Relaxed structures from a DFT study of a vacancy of N next to interstitial H in GaN (P63mc)

They can include metastable forms and reference structures, such as a clean host or a free molecule. Learned potentials proposed many of the starting structures, and made any amorphous part.

A periodic cell (Ga78HN77), relaxed in HSE06:
156
Lattice="11.1469 -2.7582 5.178 -1.5924 -8.2745 10.356 6.3697 -5.5163 -10.356" pbc="T T T"
N 7.995 -6.51 -8.41
Ga 6.37 -7.374 -7.767
N 6.374 -7.353 -5.815
N 9.568 -7.367 -5.81
N 12.757 -7.352 -5.801
N 4.742 -4.615 -5.754
Ga 6.376 -9.199 -5.191
Ga 4.771 -6.465 -5.156
Ga 7.973 -6.464 -5.151
Ga 11.158 -6.439 -5.172
N 15.892 -9.268 -3.232
N 6.382 -9.183 -3.247
N 9.556 -9.197 -3.224
N 12.734 -9.2 -3.222
N 4.775 -6.441 -3.216
N 7.972 -6.44 -3.211
N 11.159 -6.437 -3.218
N 3.174 -3.671 -3.21
N 6.37 -3.684 -3.237
Ga 14.3 -10.162 -2.593
Ga 4.773 -10.084 -2.631
Ga 7.96 -10.116 -2.594
Ga 11.14 -10.122 -2.589
Ga 6.373 -7.353 -2.588
Ga 9.563 -7.361 -2.581
Ga 12.742 -7.363 -2.581
Ga 4.775 -4.594 -2.595
Ga 7.966 -4.595 -2.588
Ga 15.843 -7.5 -2.492
N 4.776 -10.006 -0.718
N 6.32 -12.831 -0.586
N 7.962 -10.112 -0.64
N 11.143 -10.116 -0.637
N 14.323 -10.121 -0.641
N 9.556 -7.354 -0.631
N 12.733 -7.356 -0.632
N 3.173 -7.321 -0.649
N 6.379 -7.321 -0.644
N 4.778 -4.583 -0.642
N 7.969 -4.582 -0.634
N 11.149 -4.592 -0.622
N 3.182 -1.824 -0.639
Ga 11.136 -11.957 -0.008
Ga 14.316 -11.96 -0.015
Ga 7.937 -11.95 0.004
Ga 6.379 -9.158 -0.028
Ga 9.551 -9.195 0
Ga 12.732 -9.197 0
Ga 4.775 -6.423 -0.01
Ga 7.968 -6.42 0.001
Ga 11.143 -6.433 0.007
Ga 14.309 -6.428 0.024
Ga 3.182 -3.669 -0.008
Ga 6.37 -3.672 0
Ga 1.586 -0.901 -0.004
Ga 4.776 -11.767 0.137
N 11.131 -11.953 1.948
N 14.309 -11.941 1.93
N 3.162 -9.159 1.922
N 6.391 -9.16 1.921
N 4.779 -6.432 1.942
N 3.195 -3.702 1.947
N 9.563 -14.715 1.958
N 7.913 -11.974 1.97
N 9.546 -9.202 1.953
N 12.729 -9.188 1.95
N 1.585 -6.434 1.951
N 7.967 -6.421 1.953
N 11.141 -6.431 1.958
N 6.374 -3.672 1.955
N 9.561 -3.654 1.968
Ga 4.776 -10.197 2.36
H 4.778 -12.941 2.618
Ga 9.553 -12.877 2.595
Ga 12.733 -12.869 2.585
Ga 7.94 -10.114 2.582
Ga 11.14 -10.113 2.588
Ga 14.321 -10.108 2.584
Ga 9.548 -7.357 2.586
Ga 12.73 -7.352 2.596
Ga 3.187 -7.348 2.582
Ga 6.369 -7.348 2.578
Ga 1.593 -4.605 2.586
Ga 4.788 -4.605 2.586
Ga 7.97 -4.586 2.591
Ga 11.147 -4.591 2.594
Ga 3.217 -1.883 2.591
Ga 6.384 -1.837 2.598
Ga 6.451 -13.016 2.685
N 4.775 -10.172 4.418
N 9.561 -12.875 4.545
N 12.739 -12.869 4.538
N 1.587 -10.116 4.542
N 7.963 -10.122 4.534
N 11.144 -10.114 4.541
N 3.186 -7.364 4.536
N 6.364 -7.366 4.532
N 9.552 -7.356 4.54
N 12.732 -7.344 4.545
N 1.599 -4.606 4.539
N 4.785 -4.603 4.541
N 7.967 -4.593 4.543
N 11.146 -4.591 4.548
N 14.378 -15.59 4.594
N 6.406 -12.891 4.602
Ga 3.208 -9.221 5.13
Ga 6.345 -9.224 5.124
Ga 12.765 -14.705 5.189
Ga 4.778 -11.967 5.161
Ga 11.152 -11.952 5.18
Ga 7.985 -11.947 5.201
Ga 14.321 -11.915 5.151
Ga 9.549 -9.195 5.173
Ga 12.73 -9.182 5.178
Ga 1.592 -6.447 5.18
Ga 4.776 -6.445 5.172
Ga 7.956 -6.443 5.169
Ga 11.14 -6.43 5.179
Ga 3.192 -3.691 5.18
Ga 6.374 -3.68 5.179
Ga 9.56 -3.661 5.175
N 7.973 -11.955 7.146
N 11.153 -11.966 7.133
N 3.192 -9.203 7.101
N 6.355 -9.216 7.094
N 9.552 -9.205 7.126
N 7.945 -6.47 7.123
N 1.581 -6.441 7.138
N 4.768 -6.443 7.127
N 11.143 -6.449 7.132
N 12.788 -14.73 7.153
Ga 6.352 -7.384 7.749
Ga 9.563 -12.872 7.782
Ga 12.76 -12.87 7.767
Ga 1.594 -10.102 7.763
Ga 4.773 -10.122 7.76
Ga 7.955 -10.113 7.76
Ga 11.148 -10.121 7.763
Ga 3.175 -7.365 7.758
Ga 9.55 -7.368 7.761
Ga -0.023 -7.334 7.8
N 4.776 -10.109 9.716
N 7.96 -10.106 9.714
N 11.145 -10.113 9.716
N 3.166 -7.354 9.72
N 6.356 -7.366 9.707
N 9.551 -7.354 9.714
Ga 7.965 -11.938 10.366
Ga 11.15 -11.944 10.367
Ga 3.184 -9.192 10.357
Ga 6.37 -9.197 10.362
Ga 9.554 -9.193 10.352
N 11.145 -11.935 12.324
N 6.38 -9.194 12.319
N 9.554 -9.176 12.301
Ga 7.985 -10.089 12.981

A periodic cell (Ga78HN77), relaxed in DD-r2SCAN (18.4% exact exchange):
156
Lattice="11.0986 -2.7462 5.1569 -1.5855 -8.2385 10.3138 6.342 -5.4924 -10.3138" pbc="T T T"
N 7.961 -6.482 -8.375
Ga 6.343 -7.344 -7.735
N 6.347 -7.322 -5.791
N 9.528 -7.335 -5.785
N 12.703 -7.32 -5.776
N 4.722 -4.596 -5.729
Ga 6.349 -9.16 -5.169
Ga 4.751 -6.438 -5.133
Ga 7.94 -6.436 -5.129
Ga 11.111 -6.411 -5.15
N 9.515 -9.157 -3.21
N 12.68 -9.16 -3.208
N 15.824 -9.229 -3.218
N 6.355 -9.143 -3.232
N 4.755 -6.413 -3.202
N 7.939 -6.412 -3.197
N 11.113 -6.41 -3.204
N 3.161 -3.655 -3.196
N 6.344 -3.668 -3.222
Ga 7.927 -10.072 -2.582
Ga 11.093 -10.078 -2.577
Ga 14.239 -10.119 -2.581
Ga 4.753 -10.04 -2.619
Ga 6.347 -7.321 -2.576
Ga 9.523 -7.329 -2.569
Ga 12.689 -7.331 -2.569
Ga 4.755 -4.574 -2.583
Ga 7.933 -4.575 -2.576
Ga 15.778 -7.469 -2.48
N 4.756 -9.962 -0.714
N 6.292 -12.774 -0.581
N 7.928 -10.068 -0.637
N 11.095 -10.073 -0.634
N 14.262 -10.077 -0.638
N 3.16 -7.288 -0.645
N 6.352 -7.288 -0.641
N 9.515 -7.322 -0.627
N 12.679 -7.324 -0.628
N 4.758 -4.562 -0.639
N 7.935 -4.562 -0.63
N 11.102 -4.572 -0.618
N 3.169 -1.816 -0.636
Ga 7.904 -11.898 0.006
Ga 11.088 -11.905 -0.007
Ga 14.255 -11.909 -0.013
Ga 9.511 -9.155 0.002
Ga 12.678 -9.157 0.002
Ga 6.352 -9.117 -0.027
Ga 4.755 -6.394 -0.009
Ga 7.935 -6.391 0.003
Ga 11.096 -6.405 0.008
Ga 14.248 -6.4 0.025
Ga 3.169 -3.653 -0.006
Ga 6.344 -3.656 0.002
Ga 1.579 -0.897 -0.003
Ga 4.757 -11.714 0.142
N 11.083 -11.902 1.941
N 14.248 -11.889 1.923
N 9.505 -9.163 1.946
N 3.15 -9.12 1.915
N 6.364 -9.12 1.913
N 12.674 -9.148 1.943
N 1.58 -6.407 1.944
N 4.759 -6.404 1.935
N 7.933 -6.393 1.947
N 3.182 -3.686 1.94
N 6.347 -3.656 1.948
N 9.523 -14.651 1.952
N 7.878 -11.923 1.963
N 11.094 -6.403 1.951
N 9.52 -3.638 1.962
Ga 4.757 -10.156 2.347
H 4.757 -12.887 2.609
Ga 9.511 -12.821 2.585
Ga 12.678 -12.814 2.576
Ga 7.907 -10.07 2.573
Ga 11.092 -10.069 2.579
Ga 14.259 -10.064 2.575
Ga 3.175 -7.317 2.573
Ga 6.342 -7.316 2.569
Ga 9.508 -7.325 2.577
Ga 12.676 -7.32 2.587
Ga 1.587 -4.586 2.577
Ga 4.768 -4.585 2.577
Ga 7.936 -4.566 2.582
Ga 11.099 -4.571 2.586
Ga 3.204 -1.875 2.582
Ga 6.357 -1.829 2.589
Ga 6.42 -12.959 2.674
N 4.756 -10.129 4.398
N 9.521 -12.82 4.528
N 12.684 -12.813 4.521
N 1.581 -10.073 4.524
N 7.93 -10.078 4.516
N 11.096 -10.07 4.524
N 3.174 -7.333 4.519
N 6.338 -7.334 4.514
N 9.512 -7.324 4.522
N 12.678 -7.312 4.527
N 1.593 -4.586 4.522
N 4.765 -4.583 4.523
N 7.934 -4.573 4.526
N 11.098 -4.571 4.531
N 14.319 -15.521 4.578
N 6.379 -12.835 4.583
Ga 4.758 -11.916 5.143
Ga 14.26 -11.862 5.13
Ga 3.196 -9.181 5.109
Ga 6.318 -9.184 5.103
Ga 7.922 -6.415 5.149
Ga 12.711 -14.641 5.17
Ga 7.952 -11.895 5.181
Ga 11.105 -11.9 5.161
Ga 9.508 -9.155 5.153
Ga 12.675 -9.142 5.159
Ga 1.586 -6.42 5.161
Ga 4.757 -6.417 5.153
Ga 11.093 -6.403 5.159
Ga 3.179 -3.675 5.161
Ga 6.348 -3.664 5.159
Ga 9.52 -3.645 5.156
N 12.736 -14.667 7.126
N 7.94 -11.903 7.117
N 11.106 -11.915 7.105
N 3.179 -9.163 7.072
N 6.329 -9.176 7.065
N 9.512 -9.166 7.098
N 1.575 -6.413 7.11
N 4.749 -6.415 7.099
N 7.912 -6.442 7.095
N 11.095 -6.423 7.104
Ga 12.706 -12.814 7.736
Ga 1.588 -10.057 7.733
Ga 4.753 -10.078 7.73
Ga 7.921 -10.069 7.73
Ga 11.101 -10.078 7.733
Ga 6.325 -7.353 7.719
Ga 3.162 -7.334 7.728
Ga 9.51 -7.337 7.731
Ga 9.523 -12.816 7.752
Ga -0.023 -7.301 7.771
N 4.756 -10.065 9.678
N 7.926 -10.062 9.675
N 11.098 -10.069 9.678
N 3.153 -7.322 9.681
N 6.329 -7.334 9.668
N 9.511 -7.322 9.676
Ga 7.932 -11.885 10.325
Ga 11.103 -11.892 10.327
Ga 3.171 -9.152 10.317
Ga 6.343 -9.157 10.322
Ga 9.513 -9.153 10.311
N 11.097 -11.882 12.276
N 6.354 -9.154 12.27
N 9.513 -9.136 12.252
Ga 7.952 -10.045 12.931

A periodic cell (Ga78HN77), relaxed in r2SCAN:
156
Lattice="11.1433 -2.7573 5.1844 -1.5919 -8.2718 10.3687 6.3676 -5.5145 -10.3687" pbc="T T T"
N 7.993 -6.509 -8.42
Ga 6.369 -7.375 -7.775
N 6.373 -7.352 -5.822
N 9.566 -7.365 -5.816
N 12.754 -7.35 -5.808
N 4.742 -4.614 -5.76
Ga 6.375 -9.197 -5.195
Ga 4.771 -6.464 -5.16
Ga 7.972 -6.462 -5.155
Ga 11.155 -6.437 -5.176
N 6.381 -9.18 -3.25
N 15.889 -9.266 -3.236
N 9.554 -9.194 -3.228
N 12.731 -9.198 -3.226
N 4.774 -6.439 -3.221
N 7.971 -6.438 -3.215
N 11.158 -6.436 -3.222
N 3.174 -3.67 -3.214
N 6.369 -3.683 -3.239
Ga 14.297 -10.159 -2.594
Ga 4.772 -10.081 -2.631
Ga 7.959 -10.113 -2.594
Ga 11.138 -10.119 -2.59
Ga 6.372 -7.35 -2.589
Ga 9.562 -7.359 -2.581
Ga 12.74 -7.361 -2.582
Ga 4.774 -4.593 -2.595
Ga 7.965 -4.593 -2.589
Ga 15.845 -7.496 -2.494
N 4.775 -10.002 -0.719
N 6.317 -12.825 -0.585
N 7.96 -10.108 -0.641
N 11.14 -10.113 -0.638
N 14.319 -10.117 -0.642
N 9.554 -7.351 -0.631
N 12.73 -7.354 -0.632
N 3.173 -7.318 -0.65
N 6.378 -7.317 -0.646
N 4.777 -4.581 -0.643
N 7.967 -4.58 -0.634
N 11.147 -4.591 -0.622
N 3.182 -1.823 -0.64
Ga 11.133 -11.953 -0.006
Ga 14.312 -11.956 -0.012
Ga 7.936 -11.946 0.007
Ga 6.378 -9.154 -0.027
Ga 9.549 -9.193 0.003
Ga 12.729 -9.194 0.003
Ga 4.774 -6.42 -0.008
Ga 7.966 -6.417 0.004
Ga 11.14 -6.431 0.009
Ga 14.306 -6.425 0.026
Ga 3.182 -3.668 -0.005
Ga 6.369 -3.67 0.002
Ga 1.586 -0.9 -0.002
Ga 4.775 -11.761 0.146
N 14.305 -11.937 1.933
N 3.162 -9.157 1.924
N 6.389 -9.158 1.923
N 4.778 -6.43 1.945
N 3.194 -3.701 1.949
N 9.561 -14.71 1.961
N 7.909 -11.971 1.972
N 11.127 -11.95 1.95
N 9.543 -9.2 1.955
N 12.725 -9.185 1.953
N 1.586 -6.434 1.953
N 7.965 -6.419 1.956
N 11.138 -6.429 1.96
N 6.373 -3.671 1.957
N 9.559 -3.653 1.971
Ga 4.775 -10.202 2.36
H 4.778 -12.929 2.616
Ga 9.549 -12.873 2.6
Ga 12.729 -12.865 2.591
Ga 7.938 -10.111 2.587
Ga 11.137 -10.11 2.594
Ga 14.317 -10.104 2.589
Ga 9.546 -7.355 2.592
Ga 3.187 -7.347 2.587
Ga 6.367 -7.347 2.584
Ga 12.727 -7.349 2.601
Ga 1.594 -4.605 2.592
Ga 4.788 -4.604 2.591
Ga 7.968 -4.585 2.596
Ga 11.144 -4.589 2.6
Ga 3.217 -1.882 2.597
Ga 6.383 -1.837 2.604
Ga 6.444 -13.011 2.69
N 4.775 -10.169 4.422
N 12.735 -12.865 4.544
N 1.587 -10.113 4.547
N 7.962 -10.119 4.539
N 11.141 -10.11 4.547
N 3.186 -7.362 4.542
N 6.364 -7.363 4.537
N 9.55 -7.354 4.545
N 1.6 -4.605 4.545
N 4.784 -4.602 4.546
N 7.966 -4.591 4.549
N 14.376 -15.584 4.601
N 6.405 -12.887 4.608
N 9.559 -12.871 4.551
N 12.729 -7.342 4.55
N 11.143 -4.59 4.554
Ga 3.209 -9.218 5.138
Ga 6.343 -9.221 5.132
Ga 12.762 -14.701 5.198
Ga 4.778 -11.962 5.172
Ga 7.984 -11.943 5.21
Ga 11.149 -11.948 5.189
Ga 14.316 -11.91 5.158
Ga 9.547 -9.192 5.182
Ga 12.727 -9.179 5.187
Ga 1.593 -6.446 5.189
Ga 4.776 -6.443 5.181
Ga 7.954 -6.441 5.178
Ga 11.138 -6.429 5.188
Ga 3.192 -3.69 5.189
Ga 6.373 -3.679 5.187
Ga 9.558 -3.659 5.184
N 11.151 -11.963 7.142
N 3.192 -9.2 7.11
N 6.354 -9.213 7.103
N 9.55 -9.203 7.135
N 7.944 -6.468 7.132
N 1.581 -6.439 7.147
N 4.768 -6.441 7.136
N 11.14 -6.449 7.14
N 12.787 -14.726 7.162
N 7.971 -11.951 7.154
Ga 9.561 -12.868 7.794
Ga 12.757 -12.866 7.778
Ga 1.595 -10.098 7.775
Ga 4.773 -10.118 7.772
Ga 7.953 -10.11 7.772
Ga 11.146 -10.118 7.775
Ga 3.175 -7.363 7.77
Ga 6.351 -7.382 7.761
Ga 9.548 -7.367 7.773
Ga -0.023 -7.331 7.813
N 4.775 -10.105 9.729
N 7.958 -10.102 9.726
N 11.143 -10.11 9.728
N 3.166 -7.352 9.732
N 6.355 -7.363 9.719
N 9.549 -7.351 9.726
Ga 7.964 -11.934 10.381
Ga 11.148 -11.94 10.382
Ga 3.184 -9.189 10.373
Ga 6.369 -9.194 10.377
Ga 9.552 -9.19 10.367
N 11.142 -11.93 12.34
N 6.379 -9.191 12.334
N 9.551 -9.173 12.316
Ga 7.984 -10.085 13
